Relaxed structures from a DFT study of the Nb adatom on Si-terminated C40 NbSi2(10-10)

They can include metastable forms and reference structures, such as a clean host or a free molecule. Learned potentials proposed many of the starting structures, and made any amorphous part.

The clean face (6 Nb and 15 Si atoms), relaxed in r2SCAN with the first 9 atoms held:
21
Lattice="4.7942 0 0 0 6.5819 0 0 0 24" pbc="T T F"
Si 2.397 1.097 6.5
Si 1.257 3.291 7.158
Si 3.537 5.485 7.158
Nb 0 1.097 7.816
Si 3.537 3.291 8.474
Si 1.257 5.485 8.474
Si 2.397 1.097 9.132
Nb 1.199 3.291 9.892
Nb 3.596 5.485 9.892
Si 0.003 1.097 10.552
Si 3.656 3.3 11.334
Si 1.146 5.466 11.332
Nb 2.388 1.099 11.95
Si 3.65 5.488 12.617
Si 1.154 3.285 12.755
Si 4.777 1.102 13.122
Nb 3.585 3.267 14.038
Nb 1.214 5.547 14.024
Si 2.353 1.132 14.706
Si 3.632 5.548 15.303
Si 4.785 1.102 15.597

A slab (24 Nb and 60 Si atoms), relaxed in r2SCAN with the first 36 atoms held:
84
Lattice="9.5885 -6.5819 0 9.5885 6.5819 0 0 0 24" pbc="T T F"
Si 2.397 1.097 6.5
Si 7.191 1.097 6.5
Si 11.986 1.097 6.5
Si 16.78 1.097 6.5
Si 6.051 -3.291 7.158
Si 10.846 -3.291 7.158
Si 3.537 -1.097 7.158
Si 8.331 -1.097 7.158
Si 13.125 -1.097 7.158
Si 6.051 3.291 7.158
Si 10.846 3.291 7.158
Si 8.331 5.485 7.158
Nb 9.588 -5.485 7.816
Nb 4.794 1.097 7.816
Nb 9.588 1.097 7.816
Nb 14.383 1.097 7.816
Si 8.331 -3.291 8.474
Si 13.125 -3.291 8.474
Si 6.051 -1.097 8.474
Si 10.846 -1.097 8.474
Si 15.64 -1.097 8.474
Si 8.331 3.291 8.474
Si 13.125 3.291 8.474
Si 10.846 5.485 8.474
Si 2.397 1.097 9.132
Si 7.191 1.097 9.132
Si 11.986 1.097 9.132
Si 16.78 1.097 9.132
Nb 5.993 -3.291 9.892
Nb 10.787 -3.291 9.892
Nb 3.596 -1.097 9.892
Nb 8.39 -1.097 9.892
Nb 13.184 -1.097 9.892
Nb 5.993 3.291 9.892
Nb 10.787 3.291 9.892
Nb 8.39 5.485 9.892
Si 9.591 -5.485 10.554
Si 4.797 1.097 10.554
Si 9.591 1.097 10.554
Si 14.386 1.097 10.554
Si 8.451 -3.283 11.334
Si 13.245 -3.283 11.334
Si 5.94 -1.116 11.333
Si 10.734 -1.116 11.333
Si 15.528 -1.116 11.333
Si 8.451 3.298 11.334
Si 13.245 3.298 11.334
Si 10.734 5.466 11.333
Nb 2.387 1.1 11.951
Nb 7.181 1.1 11.951
Nb 11.976 1.1 11.951
Nb 16.77 1.1 11.951
Si 3.65 -1.095 12.619
Si 8.444 -1.094 12.619
Si 13.238 -1.094 12.619
Si 8.444 5.487 12.619
Si 5.946 -3.298 12.756
Si 10.741 -3.298 12.756
Si 5.946 3.284 12.756
Si 10.741 3.284 12.756
Si 9.572 -5.481 13.126
Si 4.778 1.101 13.126
Si 9.572 1.101 13.126
Si 14.366 1.101 13.126
Nb 8.378 -3.317 14.036
Nb 13.172 -3.317 14.036
Nb 6.009 -1.036 14.025
Nb 10.804 -1.036 14.025
Nb 15.598 -1.036 14.025
Nb 8.378 3.265 14.036
Nb 13.172 3.265 14.036
Nb 10.804 5.546 14.025
Si 2.351 1.132 14.709
Si 7.146 1.132 14.709
Si 11.94 1.132 14.709
Si 16.734 1.132 14.709
Si 3.632 -1.034 15.303
Si 8.426 -1.034 15.303
Si 13.221 -1.034 15.303
Si 8.426 5.548 15.303
Si 9.577 -5.48 15.602
Si 4.783 1.102 15.602
Si 9.577 1.102 15.602
Si 14.371 1.102 15.602

A slab (25 Nb and 60 Si atoms), relaxed in r2SCAN with the first 36 atoms held:
85
Lattice="9.5885 -6.5819 0 9.5885 6.5819 0 0 0 24" pbc="T T F"
Si 2.397 1.097 6.5
Si 7.191 1.097 6.5
Si 11.986 1.097 6.5
Si 16.78 1.097 6.5
Si 6.051 -3.291 7.158
Si 10.846 -3.291 7.158
Si 3.537 -1.097 7.158
Si 8.331 -1.097 7.158
Si 13.125 -1.097 7.158
Si 6.051 3.291 7.158
Si 10.846 3.291 7.158
Si 8.331 5.485 7.158
Nb 9.588 -5.485 7.816
Nb 4.794 1.097 7.816
Nb 9.588 1.097 7.816
Nb 14.383 1.097 7.816
Si 8.331 -3.291 8.474
Si 13.125 -3.291 8.474
Si 6.051 -1.097 8.474
Si 10.846 -1.097 8.474
Si 15.64 -1.097 8.474
Si 8.331 3.291 8.474
Si 13.125 3.291 8.474
Si 10.846 5.485 8.474
Si 2.397 1.097 9.132
Si 7.191 1.097 9.132
Si 11.986 1.097 9.132
Si 16.78 1.097 9.132
Nb 5.993 -3.291 9.892
Nb 10.787 -3.291 9.892
Nb 3.596 -1.097 9.892
Nb 8.39 -1.097 9.892
Nb 13.184 -1.097 9.892
Nb 5.993 3.291 9.892
Nb 10.787 3.291 9.892
Nb 8.39 5.485 9.892
Si 4.794 1.101 10.548
Si 9.592 -5.487 10.553
Si 9.597 1.099 10.554
Si 14.383 1.095 10.575
Si 8.454 -3.286 11.322
Si 13.246 -3.283 11.331
Si 5.942 -1.107 11.321
Si 10.739 -1.112 11.329
Si 15.517 -1.112 11.334
Si 8.457 3.296 11.34
Si 13.228 3.291 11.322
Si 10.73 5.464 11.336
Nb 2.385 1.102 11.943
Nb 7.188 1.099 11.951
Nb 11.984 1.1 11.978
Nb 16.772 1.094 11.956
Si 3.652 -1.091 12.612
Si 8.45 -1.097 12.612
Si 13.243 -1.097 12.637
Si 8.447 5.486 12.627
Si 5.925 -3.307 12.65
Si 10.749 -3.291 12.746
Si 5.948 3.276 12.748
Si 10.743 3.287 12.767
Si 9.576 -5.46 13.115
Si 4.786 1.082 13.122
Si 9.58 1.103 13.11
Si 14.368 1.094 13.24
Nb 8.353 -3.291 14.04
Nb 13.17 -3.338 14.023
Nb 6.015 -1.117 14.041
Nb 10.78 -1.038 14.005
Nb 15.6 -1.038 14.047
Nb 8.386 3.254 14.043
Nb 13.204 3.304 14.045
Nb 10.793 5.564 14.024
Si 7.135 1.116 14.729
Si 16.701 1.141 14.704
Si 2.305 1.16 14.698
Si 12.103 1.046 14.771
Si 3.579 -0.979 15.307
Si 8.476 -0.974 15.286
Si 8.416 5.55 15.302
Si 13.23 -1.149 15.366
Si 5.904 -3.354 15.487
Si 9.637 1.136 15.547
Si 9.548 -5.471 15.607
Si 4.778 1.112 15.59
Nb 14.396 1.048 15.899

A slab (25 Nb and 60 Si atoms), relaxed in r2SCAN with the first 36 atoms held:
85
Lattice="9.5885 -6.5819 0 9.5885 6.5819 0 0 0 24" pbc="T T F"
Si 2.397 1.097 6.5
Si 7.191 1.097 6.5
Si 11.986 1.097 6.5
Si 16.78 1.097 6.5
Si 6.051 -3.291 7.158
Si 10.846 -3.291 7.158
Si 3.537 -1.097 7.158
Si 8.331 -1.097 7.158
Si 13.125 -1.097 7.158
Si 6.051 3.291 7.158
Si 10.846 3.291 7.158
Si 8.331 5.485 7.158
Nb 9.588 -5.485 7.816
Nb 4.794 1.097 7.816
Nb 9.588 1.097 7.816
Nb 14.383 1.097 7.816
Si 8.331 -3.291 8.474
Si 13.125 -3.291 8.474
Si 6.051 -1.097 8.474
Si 10.846 -1.097 8.474
Si 15.64 -1.097 8.474
Si 8.331 3.291 8.474
Si 13.125 3.291 8.474
Si 10.846 5.485 8.474
Si 2.397 1.097 9.132
Si 7.191 1.097 9.132
Si 11.986 1.097 9.132
Si 16.78 1.097 9.132
Nb 5.993 -3.291 9.892
Nb 10.787 -3.291 9.892
Nb 3.596 -1.097 9.892
Nb 8.39 -1.097 9.892
Nb 13.184 -1.097 9.892
Nb 5.993 3.291 9.892
Nb 10.787 3.291 9.892
Nb 8.39 5.485 9.892
Si 9.593 -5.486 10.542
Si 4.802 1.094 10.549
Si 9.588 1.1 10.55
Si 14.38 1.098 10.56
Si 8.454 -3.285 11.336
Si 13.243 -3.282 11.311
Si 5.942 -1.123 11.341
Si 10.729 -1.114 11.309
Si 15.519 -1.114 11.341
Si 8.45 3.303 11.337
Si 13.254 3.299 11.342
Si 10.735 5.468 11.334
Nb 2.398 1.102 11.949
Nb 7.184 1.093 11.949
Nb 11.977 1.116 11.947
Nb 16.762 1.093 11.945
Si 3.654 -1.097 12.627
Si 8.45 -1.098 12.636
Si 13.225 -1.095 12.621
Si 8.437 5.494 12.631
Si 5.983 3.288 12.749
Si 5.945 -3.302 12.772
Si 10.753 -3.307 12.751
Si 10.75 3.304 12.768
Si 9.56 -5.491 13.079
Si 4.797 1.092 13.122
Si 9.565 1.146 13.103
Si 14.36 1.096 13.13
Nb 13.18 -3.331 14.035
Nb 15.553 -1.051 14.048
Nb 6.023 -1.028 14.043
Nb 10.793 -1.005 13.987
Nb 8.385 3.276 14.048
Nb 13.178 3.265 14.047
Nb 10.792 5.574 14.04
Nb 8.447 -3.345 14.081
Si 7.145 1.148 14.704
Si 11.929 1.145 14.716
Si 16.714 1.121 14.716
Si 2.331 1.161 14.701
Si 3.631 -1.028 15.312
Si 8.393 5.556 15.322
Si 13.101 -1.099 15.428
Si 8.491 -1.041 15.371
Si 9.575 -5.417 15.567
Si 4.79 1.098 15.605
Si 9.584 1.133 15.575
Si 14.337 1.062 15.608
Nb 10.895 -3.079 15.652

A slab (25 Nb and 60 Si atoms), relaxed in r2SCAN with the first 36 atoms held:
85
Lattice="9.5885 -6.5819 0 9.5885 6.5819 0 0 0 24" pbc="T T F"
Si 2.397 1.097 6.5
Si 7.191 1.097 6.5
Si 11.986 1.097 6.5
Si 16.78 1.097 6.5
Si 6.051 -3.291 7.158
Si 10.846 -3.291 7.158
Si 3.537 -1.097 7.158
Si 8.331 -1.097 7.158
Si 13.125 -1.097 7.158
Si 6.051 3.291 7.158
Si 10.846 3.291 7.158
Si 8.331 5.485 7.158
Nb 9.588 -5.485 7.816
Nb 4.794 1.097 7.816
Nb 9.588 1.097 7.816
Nb 14.383 1.097 7.816
Si 8.331 -3.291 8.474
Si 13.125 -3.291 8.474
Si 6.051 -1.097 8.474
Si 10.846 -1.097 8.474
Si 15.64 -1.097 8.474
Si 8.331 3.291 8.474
Si 13.125 3.291 8.474
Si 10.846 5.485 8.474
Si 2.397 1.097 9.132
Si 7.191 1.097 9.132
Si 11.986 1.097 9.132
Si 16.78 1.097 9.132
Nb 5.993 -3.291 9.892
Nb 10.787 -3.291 9.892
Nb 3.596 -1.097 9.892
Nb 8.39 -1.097 9.892
Nb 13.184 -1.097 9.892
Nb 5.993 3.291 9.892
Nb 10.787 3.291 9.892
Nb 8.39 5.485 9.892
Si 9.578 1.103 10.547
Si 14.389 1.099 10.541
Si 9.6 -5.489 10.557
Si 4.795 1.093 10.57
Si 8.443 -3.289 11.327
Si 13.254 -3.279 11.323
Si 5.93 -1.119 11.335
Si 10.727 -1.096 11.313
Si 15.536 -1.1 11.316
Si 8.445 3.296 11.331
Si 13.251 3.293 11.327
Si 10.731 5.453 11.362
Nb 2.406 1.092 11.945
Nb 11.975 1.104 11.944
Nb 16.794 1.091 11.939
Nb 7.166 1.099 11.951
Si 8.452 -1.095 12.607
Si 13.24 -1.058 12.584
Si 8.443 5.486 12.64
Si 5.943 -3.306 12.734
Si 10.764 -3.294 12.667
Si 3.631 -1.101 12.688
Si 5.936 3.305 12.733
Si 10.735 3.255 12.758
Si 9.639 -5.49 13.137
Si 9.555 1.102 13.118
Si 14.387 1.098 13.097
Si 4.734 1.127 13.182
Nb 6.035 -1.065 14.018
Nb 10.804 -1.048 14.026
Nb 15.582 -1.013 14.006
Nb 8.34 3.235 14.021
Nb 13.175 3.191 14.004
Nb 8.427 -3.294 14.067
Nb 13.155 -3.134 14.051
Nb 10.75 5.463 14.102
Si 7.115 1.122 14.714
Si 16.785 1.128 14.733
Si 11.882 1.16 14.735
Nb 2.506 1.095 14.861
Si 10.769 -3.344 15.246
Si 3.635 -1.254 15.329
Si 8.383 -0.976 15.304
Si 13.263 -0.871 15.302
Si 8.336 5.478 15.313
Si 9.584 -5.575 15.615
Si 9.546 1.133 15.613
Si 14.393 1.217 15.567
Si 4.892 0.823 15.692

A slab (25 Nb and 60 Si atoms), relaxed in r2SCAN with the first 36 atoms held:
85
Lattice="9.5885 -6.5819 0 9.5885 6.5819 0 0 0 24" pbc="T T F"
Si 2.397 1.097 6.5
Si 7.191 1.097 6.5
Si 11.986 1.097 6.5
Si 16.78 1.097 6.5
Si 6.051 -3.291 7.158
Si 10.846 -3.291 7.158
Si 3.537 -1.097 7.158
Si 8.331 -1.097 7.158
Si 13.125 -1.097 7.158
Si 6.051 3.291 7.158
Si 10.846 3.291 7.158
Si 8.331 5.485 7.158
Nb 9.588 -5.485 7.816
Nb 4.794 1.097 7.816
Nb 9.588 1.097 7.816
Nb 14.383 1.097 7.816
Si 8.331 -3.291 8.474
Si 13.125 -3.291 8.474
Si 6.051 -1.097 8.474
Si 10.846 -1.097 8.474
Si 15.64 -1.097 8.474
Si 8.331 3.291 8.474
Si 13.125 3.291 8.474
Si 10.846 5.485 8.474
Si 2.397 1.097 9.132
Si 7.191 1.097 9.132
Si 11.986 1.097 9.132
Si 16.78 1.097 9.132
Nb 5.993 -3.291 9.892
Nb 10.787 -3.291 9.892
Nb 3.596 -1.097 9.892
Nb 8.39 -1.097 9.892
Nb 13.184 -1.097 9.892
Nb 5.993 3.291 9.892
Nb 10.787 3.291 9.892
Nb 8.39 5.485 9.892
Si 4.792 1.098 10.54
Si 9.594 1.092 10.538
Si 9.584 -5.482 10.567
Si 14.382 1.105 10.551
Si 8.454 -3.287 11.346
Si 13.254 -3.271 11.326
Si 10.73 -1.116 11.338
Si 15.527 -1.092 11.315
Si 8.449 3.287 11.306
Si 13.252 3.305 11.339
Si 10.72 5.469 11.346
Si 5.931 -1.119 11.354
Nb 2.397 1.106 11.913
Nb 7.189 1.095 11.912
Nb 11.968 1.108 11.936
Nb 16.782 1.108 11.966
Si 8.434 -1.103 12.63
Si 13.235 -1.054 12.595
Si 5.968 3.281 12.641
Si 8.429 5.468 12.628
Si 3.604 -1.08 12.655
Si 10.745 3.267 12.74
Si 5.944 -3.291 12.782
Si 10.768 -3.295 12.782
Si 9.585 -5.499 13.139
Si 4.73 1.107 13.109
Si 9.568 1.092 13.103
Si 14.363 1.105 13.122
Nb 13.312 -3.176 14.048
Nb 15.551 -1.087 14.036
Nb 10.804 -1.029 14.028
Nb 8.328 3.235 14.036
Nb 13.155 3.247 14.03
Nb 8.408 -3.333 14.055
Nb 5.974 -1.009 14.073
Nb 10.726 5.49 14.066
Si 7.162 1.092 14.616
Si 16.704 1.116 14.737
Si 11.862 1.182 14.698
Nb 2.175 1.279 14.777
Si 3.507 -1.039 15.241
Si 8.42 -1.06 15.324
Si 13.154 -0.904 15.325
Si 8.34 5.51 15.335
Si 6.024 3.211 15.408
Si 9.538 1.079 15.627
Si 4.688 1.186 15.579
Si 14.351 1.186 15.595
Si 9.412 -5.592 15.685

A slab (25 Nb and 60 Si atoms), relaxed in r2SCAN with the first 36 atoms held:
85
Lattice="9.5885 -6.5819 0 9.5885 6.5819 0 0 0 24" pbc="T T F"
Si 2.397 1.097 6.5
Si 7.191 1.097 6.5
Si 11.986 1.097 6.5
Si 16.78 1.097 6.5
Si 6.051 -3.291 7.158
Si 10.846 -3.291 7.158
Si 3.537 -1.097 7.158
Si 8.331 -1.097 7.158
Si 13.125 -1.097 7.158
Si 6.051 3.291 7.158
Si 10.846 3.291 7.158
Si 8.331 5.485 7.158
Nb 9.588 -5.485 7.816
Nb 4.794 1.097 7.816
Nb 9.588 1.097 7.816
Nb 14.383 1.097 7.816
Si 8.331 -3.291 8.474
Si 13.125 -3.291 8.474
Si 6.051 -1.097 8.474
Si 10.846 -1.097 8.474
Si 15.64 -1.097 8.474
Si 8.331 3.291 8.474
Si 13.125 3.291 8.474
Si 10.846 5.485 8.474
Si 2.397 1.097 9.132
Si 7.191 1.097 9.132
Si 11.986 1.097 9.132
Si 16.78 1.097 9.132
Nb 5.993 -3.291 9.892
Nb 10.787 -3.291 9.892
Nb 3.596 -1.097 9.892
Nb 8.39 -1.097 9.892
Nb 13.184 -1.097 9.892
Nb 5.993 3.291 9.892
Nb 10.787 3.291 9.892
Nb 8.39 5.485 9.892
Si 9.586 1.098 10.541
Si 9.597 -5.485 10.591
Si 4.794 1.092 10.553
Si 14.389 1.1 10.557
Si 8.446 -3.289 11.346
Si 13.249 -3.292 11.287
Si 5.927 -1.124 11.342
Si 10.722 -1.103 11.318
Si 15.527 -1.105 11.326
Si 8.453 3.298 11.328
Si 13.25 3.298 11.339
Si 10.741 5.465 11.349
Nb 7.179 1.092 11.926
Nb 11.974 1.109 11.943
Nb 2.39 1.112 11.97
Nb 16.783 1.094 11.981
Si 3.619 -1.091 12.644
Si 8.437 -1.1 12.614
Si 13.223 -1.078 12.592
Si 8.465 5.491 12.638
Si 10.753 -3.287 12.725
Si 5.984 3.284 12.709
Si 5.94 -3.307 12.77
Si 10.737 3.279 12.762
Si 4.743 1.096 13.129
Si 9.566 1.1 13.111
Si 14.362 1.086 13.129
Si 9.645 -5.477 13.213
Nb 13.225 -3.232 13.948
Nb 6.012 -1.051 14.03
Nb 15.56 -1.051 14.012
Nb 8.36 3.225 14.017
Nb 13.162 3.244 14.031
Nb 8.407 -3.301 14.072
Nb 10.777 -1.054 14.051
Nb 10.771 5.5 14.059
Si 7.092 1.139 14.69
Si 11.901 1.136 14.695
Si 16.757 1.098 14.747
Si 3.55 -1.035 15.245
Nb 2.272 1.378 15.225
Si 8.388 -1.003 15.299
Si 8.32 5.431 15.316
Si 13.185 -1.013 15.36
Si 4.805 1.014 15.591
Si 9.536 1.137 15.591
Si 14.378 1.138 15.597
Si 9.442 -5.71 15.726
Si 11.568 -2.717 15.956

A slab (25 Nb and 60 Si atoms), relaxed in r2SCAN with the first 36 atoms held:
85
Lattice="9.5885 -6.5819 0 9.5885 6.5819 0 0 0 24" pbc="T T F"
Si 2.397 1.097 6.5
Si 7.191 1.097 6.5
Si 11.986 1.097 6.5
Si 16.78 1.097 6.5
Si 6.051 -3.291 7.158
Si 10.846 -3.291 7.158
Si 3.537 -1.097 7.158
Si 8.331 -1.097 7.158
Si 13.125 -1.097 7.158
Si 6.051 3.291 7.158
Si 10.846 3.291 7.158
Si 8.331 5.485 7.158
Nb 9.588 -5.485 7.816
Nb 4.794 1.097 7.816
Nb 9.588 1.097 7.816
Nb 14.383 1.097 7.816
Si 8.331 -3.291 8.474
Si 13.125 -3.291 8.474
Si 6.051 -1.097 8.474
Si 10.846 -1.097 8.474
Si 15.64 -1.097 8.474
Si 8.331 3.291 8.474
Si 13.125 3.291 8.474
Si 10.846 5.485 8.474
Si 2.397 1.097 9.132
Si 7.191 1.097 9.132
Si 11.986 1.097 9.132
Si 16.78 1.097 9.132
Nb 5.993 -3.291 9.892
Nb 10.787 -3.291 9.892
Nb 3.596 -1.097 9.892
Nb 8.39 -1.097 9.892
Nb 13.184 -1.097 9.892
Nb 5.993 3.291 9.892
Nb 10.787 3.291 9.892
Nb 8.39 5.485 9.892
Si 9.592 -5.485 10.557
Si 4.793 1.102 10.551
Si 9.599 1.095 10.557
Si 14.379 1.1 10.588
Si 8.451 -3.284 11.335
Si 13.242 -3.278 11.339
Si 5.942 -1.113 11.327
Si 10.738 -1.117 11.334
Si 15.512 -1.106 11.327
Si 8.453 3.293 11.328
Si 13.242 3.29 11.324
Si 10.738 5.471 11.327
Nb 7.182 1.1 11.942
Nb 2.384 1.112 11.961
Nb 11.979 1.096 11.992
Nb 16.772 1.1 11.955
Si 3.641 -1.077 12.594
Si 8.44 -1.093 12.616
Si 13.258 -1.092 12.635
Si 8.459 5.484 12.604
Si 5.931 -3.307 12.73
Si 5.942 3.271 12.735
Si 10.73 3.289 12.74
Si 10.741 -3.294 12.761
Si 9.567 -5.471 13.133
Si 4.78 1.093 13.128
Si 9.569 1.094 13.12
Si 14.388 1.105 13.291
Nb 8.355 -3.305 14.04
Nb 13.177 -3.313 14.046
Nb 5.995 -1.054 14.017
Nb 10.777 -1.046 14.007
Nb 8.387 3.263 14.025
Nb 13.165 3.326 14.002
Nb 10.814 5.551 14.013
Nb 15.649 -1.094 14.051
Si 7.148 1.127 14.711
Si 16.643 1.148 14.723
Si 2.324 1.157 14.727
Si 12.039 1.078 14.774
Si 3.635 -1.028 15.311
Si 8.421 -1.022 15.3
Si 8.448 5.56 15.272
Si 13.197 -1.015 15.378
Si 9.553 -5.468 15.606
Si 4.786 1.097 15.598
Si 9.605 1.09 15.566
Nb 14.346 1.341 15.87
Si 15.162 -0.826 16.673

A slab (25 Nb and 60 Si atoms), relaxed in r2SCAN with the first 36 atoms held:
85
Lattice="9.5885 -6.5819 0 9.5885 6.5819 0 0 0 24" pbc="T T F"
Si 2.397 1.097 6.5
Si 7.191 1.097 6.5
Si 11.986 1.097 6.5
Si 16.78 1.097 6.5
Si 6.051 -3.291 7.158
Si 10.846 -3.291 7.158
Si 3.537 -1.097 7.158
Si 8.331 -1.097 7.158
Si 13.125 -1.097 7.158
Si 6.051 3.291 7.158
Si 10.846 3.291 7.158
Si 8.331 5.485 7.158
Nb 9.588 -5.485 7.816
Nb 4.794 1.097 7.816
Nb 9.588 1.097 7.816
Nb 14.383 1.097 7.816
Si 8.331 -3.291 8.474
Si 13.125 -3.291 8.474
Si 6.051 -1.097 8.474
Si 10.846 -1.097 8.474
Si 15.64 -1.097 8.474
Si 8.331 3.291 8.474
Si 13.125 3.291 8.474
Si 10.846 5.485 8.474
Si 2.397 1.097 9.132
Si 7.191 1.097 9.132
Si 11.986 1.097 9.132
Si 16.78 1.097 9.132
Nb 5.993 -3.291 9.892
Nb 10.787 -3.291 9.892
Nb 3.596 -1.097 9.892
Nb 8.39 -1.097 9.892
Nb 13.184 -1.097 9.892
Nb 5.993 3.291 9.892
Nb 10.787 3.291 9.892
Nb 8.39 5.485 9.892
Si 9.592 -5.485 10.547
Si 9.584 1.105 10.55
Si 4.797 1.099 10.554
Si 14.387 1.095 10.559
Si 8.449 -3.285 11.331
Si 13.247 -3.281 11.339
Si 5.94 -1.119 11.338
Si 10.73 -1.093 11.269
Si 15.523 -1.118 11.347
Si 8.447 3.295 11.328
Si 13.243 3.291 11.332
Si 10.734 5.466 11.331
Nb 2.392 1.093 11.949
Nb 16.778 1.094 11.938
Nb 7.174 1.095 11.952
Nb 11.976 1.105 11.985
Si 3.659 -1.097 12.615
Si 8.443 -1.094 12.623
Si 13.246 -1.097 12.632
Si 8.454 5.487 12.612
Si 10.738 -3.312 12.716
Si 5.963 -3.307 12.757
Si 5.94 3.288 12.773
Si 10.747 3.292 12.755
Si 9.579 -5.488 13.123
Si 4.774 1.104 13.133
Si 9.569 1.123 13.085
Si 14.38 1.107 13.13
Nb 8.4 -3.305 14.046
Nb 13.161 -3.305 14.05
Nb 6.027 -1.061 14.03
Nb 10.802 -1.044 13.964
Nb 8.381 3.257 14.049
Nb 13.184 3.27 14.037
Nb 10.815 5.542 14.028
Nb 15.569 -1.026 14.055
Si 2.358 1.126 14.695
Si 7.126 1.104 14.712
Si 16.746 1.143 14.688
Si 11.978 1.137 14.833
Si 3.649 -1.036 15.298
Si 8.416 5.555 15.27
Si 8.466 -1.029 15.464
Si 9.584 -5.495 15.61
Si 13.242 -1.067 15.562
Si 4.786 1.11 15.612
Si 14.419 1.114 15.608
Si 9.473 1.394 15.599
Nb 10.835 -0.51 16.455

A slab (25 Nb and 60 Si atoms), relaxed in r2SCAN with the first 36 atoms held:
85
Lattice="9.5885 -6.5819 0 9.5885 6.5819 0 0 0 24" pbc="T T F"
Si 2.397 1.097 6.5
Si 7.191 1.097 6.5
Si 11.986 1.097 6.5
Si 16.78 1.097 6.5
Si 6.051 -3.291 7.158
Si 10.846 -3.291 7.158
Si 3.537 -1.097 7.158
Si 8.331 -1.097 7.158
Si 13.125 -1.097 7.158
Si 6.051 3.291 7.158
Si 10.846 3.291 7.158
Si 8.331 5.485 7.158
Nb 9.588 -5.485 7.816
Nb 4.794 1.097 7.816
Nb 9.588 1.097 7.816
Nb 14.383 1.097 7.816
Si 8.331 -3.291 8.474
Si 13.125 -3.291 8.474
Si 6.051 -1.097 8.474
Si 10.846 -1.097 8.474
Si 15.64 -1.097 8.474
Si 8.331 3.291 8.474
Si 13.125 3.291 8.474
Si 10.846 5.485 8.474
Si 2.397 1.097 9.132
Si 7.191 1.097 9.132
Si 11.986 1.097 9.132
Si 16.78 1.097 9.132
Nb 5.993 -3.291 9.892
Nb 10.787 -3.291 9.892
Nb 3.596 -1.097 9.892
Nb 8.39 -1.097 9.892
Nb 13.184 -1.097 9.892
Nb 5.993 3.291 9.892
Nb 10.787 3.291 9.892
Nb 8.39 5.485 9.892
Si 4.792 1.09 10.536
Si 14.378 1.106 10.546
Si 9.594 -5.486 10.573
Si 9.58 1.108 10.55
Si 8.441 -3.289 11.338
Si 13.256 -3.288 11.281
Si 10.727 -1.084 11.314
Si 15.528 -1.104 11.312
Si 8.455 3.289 11.331
Si 13.248 3.303 11.336
Si 5.916 -1.128 11.355
Si 10.739 5.462 11.359
Nb 2.39 1.116 11.944
Nb 7.177 1.088 11.945
Nb 11.96 1.109 11.946
Nb 16.782 1.094 11.953
Si 10.726 -3.235 12.62
Si 8.415 -1.107 12.633
Si 13.214 -1.073 12.577
Si 3.595 -1.094 12.669
Si 5.995 3.284 12.688
Si 8.436 5.462 12.655
Si 5.946 -3.302 12.789
Si 10.734 3.307 12.805
Si 9.576 -5.54 13.126
Si 4.76 1.096 13.059
Si 9.562 1.078 13.123
Si 14.36 1.076 13.099
Nb 13.27 -3.256 13.958
Nb 10.786 -1.091 14.046
Nb 15.554 -1.063 13.995
Nb 8.358 3.225 14.035
Nb 13.161 3.197 14.003
Nb 8.427 -3.349 14.06
Nb 5.96 -1.025 14.053
Nb 10.772 5.579 14.127
Si 11.877 1.118 14.717
Si 16.638 1.122 14.675
Si 7.005 1.176 14.775
Nb 11.172 -4.474 14.916
Si 8.375 -1.031 15.259
Si 13.205 -1.02 15.3
Si 3.651 -1.307 15.411
Si 4.473 1.13 15.425
Si 8.305 5.435 15.354
Si 9.531 1.093 15.586
Si 14.331 1.118 15.573
Si 9.214 -5.634 15.811
Si 2.36 0.267 16.453

A slab (25 Nb and 60 Si atoms), relaxed in r2SCAN with the first 36 atoms held:
85
Lattice="9.5885 -6.5819 0 9.5885 6.5819 0 0 0 24" pbc="T T F"
Si 2.397 1.097 6.5
Si 7.191 1.097 6.5
Si 11.986 1.097 6.5
Si 16.78 1.097 6.5
Si 6.051 -3.291 7.158
Si 10.846 -3.291 7.158
Si 3.537 -1.097 7.158
Si 8.331 -1.097 7.158
Si 13.125 -1.097 7.158
Si 6.051 3.291 7.158
Si 10.846 3.291 7.158
Si 8.331 5.485 7.158
Nb 9.588 -5.485 7.816
Nb 4.794 1.097 7.816
Nb 9.588 1.097 7.816
Nb 14.383 1.097 7.816
Si 8.331 -3.291 8.474
Si 13.125 -3.291 8.474
Si 6.051 -1.097 8.474
Si 10.846 -1.097 8.474
Si 15.64 -1.097 8.474
Si 8.331 3.291 8.474
Si 13.125 3.291 8.474
Si 10.846 5.485 8.474
Si 2.397 1.097 9.132
Si 7.191 1.097 9.132
Si 11.986 1.097 9.132
Si 16.78 1.097 9.132
Nb 5.993 -3.291 9.892
Nb 10.787 -3.291 9.892
Nb 3.596 -1.097 9.892
Nb 8.39 -1.097 9.892
Nb 13.184 -1.097 9.892
Nb 5.993 3.291 9.892
Nb 10.787 3.291 9.892
Nb 8.39 5.485 9.892
Si 4.787 1.094 10.514
Si 9.609 1.099 10.538
Si 9.583 -5.484 10.553
Si 14.383 1.098 10.609
Si 8.457 -3.275 11.328
Si 13.225 -3.3 11.311
Si 5.937 -1.1 11.315
Si 10.738 -1.098 11.327
Si 15.516 -1.118 11.336
Si 8.474 3.301 11.332
Si 10.719 5.466 11.338
Si 13.248 3.299 11.35
Nb 2.371 1.094 11.919
Nb 7.197 1.108 11.908
Nb 16.779 1.096 11.939
Nb 12.006 1.099 11.977
Si 3.638 -1.086 12.626
Si 8.443 -1.059 12.609
Si 13.246 -1.129 12.619
Si 5.936 3.24 12.639
Si 10.744 -3.286 12.735
Si 8.411 5.48 12.659
Si 5.975 -3.302 12.75
Si 10.778 3.303 12.77
Si 4.761 1.096 13.013
Si 9.506 -5.452 13.136
Si 9.598 1.132 13.083
Si 14.381 1.024 13.258
Nb 13.207 -3.365 14.02
Nb 5.987 -0.975 14.032
Nb 10.77 -0.999 14.008
Nb 8.356 3.243 14.05
Nb 10.795 5.577 14.034
Nb 8.382 -3.186 14.071
Nb 15.549 -1.274 14.097
Nb 13.263 3.333 14.097
Si 7.188 1.12 14.649
Si 2.244 1.206 14.714
Si 12.082 1.131 14.792
Nb 16.559 1.199 14.767
Si 13.174 -1.049 15.18
Si 8.408 5.586 15.278
Si 5.999 -3.148 15.361
Si 3.526 -0.967 15.354
Si 8.477 -0.922 15.381
Si 4.747 1.115 15.456
Si 9.634 1.173 15.541
Si 9.517 -5.442 15.588
Si 6.014 3.133 15.697
